Relaxed structures: P21/c MoO2(100) on Fm-3m Au(111)

1 cell of MoO2(100) on 4 of Au(111), with [010] along [1-21]; the film is strained by +3.5% and +3.2% in the plane and −2.4% along its normal. The learned potential PET-MAD placed the film on the substrate, for up to three pairs of terminations. DFT then relaxed up to 6 Å on each side of the interface, with the rest of the substrate held and the rest of the film rigid, and the same atoms of each slab alone.

The interface (20 Au, 12 Mo and 24 O atoms), relaxed in r2SCAN+rVV10:
56
Lattice="0 5.0357 0 -5.8147 0 0 0 0 38.4" pbc="T T F"
Au -5.813 1.676 6.956
Au -2.906 1.676 6.956
Au -4.359 4.194 6.956
Au -1.452 4.194 6.956
Au -4.361 2.514 9.384
Au -1.454 2.514 9.384
Au -2.907 5.032 9.384
Au 0 5.032 9.384
Au -4.361 0.839 11.755
Au -1.454 0.839 11.755
Au -2.907 3.357 11.755
Au 0 3.357 11.755
Au -2.912 1.707 14.13
Au -0.011 1.71 14.119
Au -4.377 4.191 14.111
Au -1.468 4.204 14.097
Au -2.924 0.022 16.391
Au -0.026 0.034 16.388
Au -4.363 2.482 16.619
Au -1.454 2.592 16.625
O -0.088 0.145 18.699
O -2.996 4.927 18.698
Mo -4.219 1.17 19.299
Mo -1.312 3.903 19.297
O -2.673 2.388 19.797
O -5.581 2.684 19.797
O -4.67 0.198 20.938
O -1.762 4.875 20.937
Mo -3.068 1.339 21.444
Mo -0.16 3.732 21.443
O -1.323 2.277 22.156
O -4.233 2.796 22.154
O -3.001 0.281 23.231
O -0.094 4.789 23.234
Mo -1.246 1.23 23.944
Mo -4.16 3.841 23.944
O -5.465 2.368 24.482
O -2.568 2.7 24.479
O -1.687 0.18 25.565
O -4.584 4.881 25.569
Mo -0.091 1.32 26.102
Mo -2.996 3.748 26.098
O -4.168 2.266 26.845
O -1.258 2.8 26.845
O -0.008 0.254 27.909
O -2.912 4.814 27.91
Mo -4.099 1.183 28.606
Mo -1.193 3.878 28.608
O -2.503 2.375 29.128
O -5.411 2.688 29.124
O -4.465 0.158 30.301
O -1.555 4.905 30.308
Mo -2.904 1.456 30.733
Mo -5.813 3.604 30.731
O -1.283 2.432 31.415
O -4.19 2.63 31.415

The strained slab of P21/c MoO2(100) alone (12 Mo and 24 O atoms), relaxed in r2SCAN+rVV10:
36
Lattice="0 5.0357 0 -5.8147 0 0 0 0 25.92" pbc="T T F"
O -0.122 0.127 6.576
O -3.03 4.95 6.577
Mo -4.243 1.105 7.283
Mo -1.336 3.974 7.282
O -2.709 2.386 7.687
O -5.617 2.692 7.686
O -4.689 0.18 8.878
O -1.781 4.898 8.878
Mo -3.088 1.363 9.389
Mo -0.181 3.715 9.388
O -1.367 2.289 10.085
O -4.277 2.789 10.083
O -3.027 0.29 11.159
O -0.12 4.787 11.16
Mo -1.276 1.233 11.882
Mo -4.19 3.844 11.882
O -5.494 2.371 12.42
O -2.599 2.703 12.416
O -1.717 0.183 13.503
O -4.614 4.884 13.507
Mo -0.121 1.323 14.04
Mo -3.026 3.751 14.036
O -4.198 2.269 14.783
O -1.288 2.803 14.783
O -0.038 0.257 15.847
O -2.942 4.817 15.848
Mo -4.129 1.186 16.544
Mo -1.223 3.881 16.546
O -2.533 2.378 17.066
O -5.441 2.691 17.062
O -4.495 0.16 18.239
O -1.585 4.908 18.245
Mo -2.934 1.459 18.671
Mo -0.029 3.607 18.669
O -1.313 2.435 19.353
O -4.22 2.633 19.352
